Relaxed structures from a DFT study of the gas-phase ligand exchange SiH3N(CH3)2 + AlI3 → SiH2IN(CH3)2 + AlHI2

They can include metastable forms and fragments. Learned potentials proposed many of the starting structures.

A free molecule (2 C, 8 H, 1 I, 1 N and 1 Si atoms, singlet), relaxed in ωB97X-D3(BJ):
13
pbc="F F F"
C -1.121 0.791 0.577
H -0.563 1.36 1.346
H -1.835 0.131 1.093
H -1.7 1.509 -0.028
N -0.236 0.012 -0.275
C 0.725 0.819 -1.01
H 1.391 1.39 -0.335
H 1.352 0.18 -1.649
H 0.199 1.539 -1.662
Si 0.182 -1.573 0.183
H -1.023 -2.283 0.662
H 0.851 -2.253 -0.945
I 1.778 -1.621 2.043

The reactants' complex (1 Al, 2 C, 9 H, 3 I, 1 N and 1 Si atoms, singlet), relaxed in ωB97X-D3(BJ):
17
pbc="F F F"
C 1.123 -1.03 0.394
H 1.847 -0.643 1.128
H 0.602 -1.9 0.814
H 1.655 -1.344 -0.516
N 0.134 0.03 0.044
C 0.859 1.269 -0.365
H 1.571 1.027 -1.164
H 0.139 2.008 -0.741
H 1.404 1.69 0.496
Si -0.886 0.419 1.497
H -1.975 -0.568 1.593
H -1.348 1.812 1.378
H 0.052 0.293 2.641
Al -1.012 -0.619 -1.451
I -1.825 -2.866 -0.794
I -2.809 1.09 -1.519
I 0.47 -0.667 -3.437
